Computed properties of NbIr2 (P6/mmm)

This crystal was built from NbCu2 (P6/mmm; itself a constructed crystal) by replacing Cu by Ir.

Our DFT code relaxed the cell in r2SCAN, with our DFT code's soft PAW datasets, plane waves to 500 eV, Gaussian smearing of 0.1 eV. That geometry also served for RPA@r2SCAN (VASP). A copy was also relaxed with the hybrid HSE06 (our DFT code) and PBEsol (our DFT code).

Computing times, on virtual CPUs of a shared AMD EPYC server
Method | k-points | One run
r2SCAN (our DFT code) | 10×10×15 | 29 s on 1 CPU
r2SCAN (VASP) | 10×10×15 | not given
PBEsol (our DFT code) | 10×10×15 | 33 s on 1 CPU
OFR2 (VASP) | 10×10×15 | not given
TPSS (VASP) | 10×10×15 | not given
HSE06 (our DFT code) | 8×8×12 | 24 s on 4 CPUs
RPA@r2SCAN (VASP) | n/a | not given
PBEsol+DMFT (w2dynamics) | 22×16×16 | not given
One run is the wall time to compute the 3-atom cell from scratch, at fixed geometry with those k-points, plus any analysis of its bands, orbitals and charges, which differs between methods. The RPA's time for a cell covers about twenty starts of its program, on the primitive cell and several k-meshes, which count as one run. DMFT's k-points and times are for primitive cells, which can have fewer atoms, and one run covers its bands and all the iterations of its loop.

A machine-learned potential finds that this structure, once disturbed, distorts and gains at least 21 meV per atom. The RPA's numerical error is about 5 meV per atom in a crystal with a clear gap and 15 in one without, or at times three times that, so it doesn't resolve smaller differences. HSE06 tends to make a metal's bands too wide and its moments too large, so a GGA is often nearer to measurement. The density of states is a broadened average over interpolated bands, and can be 20% or more from the value at the Fermi level itself.

The crystal is hexagonal (P6/mmm). Its primitive cell in fractional coordinates:
a, b, c = 4.388, 4.388, 2.796 Å; α, β, γ = 90°, 90°, 120°
Ir 0.3333 0.6667 0.5
Ir 0.6667 0.3333 0.5
Nb 0 0 0

Property | r2SCAN | HSE06 | PBEsol | RPA@r2SCAN
Formation energy (eV/atom) | −0.328 | −0.340 | −0.298 | −0.304
Volume per atom (Å³) | 15.55 | 15.38 | 15.29 | n/a
Bulk modulus (GPa) | 295 | 305 | 305 | n/a
Density of states at E_F (states/eV per atom) | 1.06 | 0.84 | 1.07 | n/a
Shear modulus (GPa) | 71 | 84 | 86 | n/a
Debye temperature from elasticity (K) | 275 | 299 | 301 | n/a

It has no band gap in r2SCAN, and the states at the Fermi level are mainly Ir d and Nb d. It has none in HSE06 either. Local-orbital BLYP in the program SIESTA disagrees on the shear modulus, giving 48 GPa. Dynamical mean-field theory (PBEsol+DMFT in w2dynamics; U = 3 eV and J = 0.48 eV on Nb d) describes the paramagnet at 600 K. Such results depend on U and J. The paramagnet is a Fermi liquid. It has a mass enhancement of 1.0 and no large unscreened d moment.

At 0 K, PBEsol finds no imaginary vibration at the zone centre.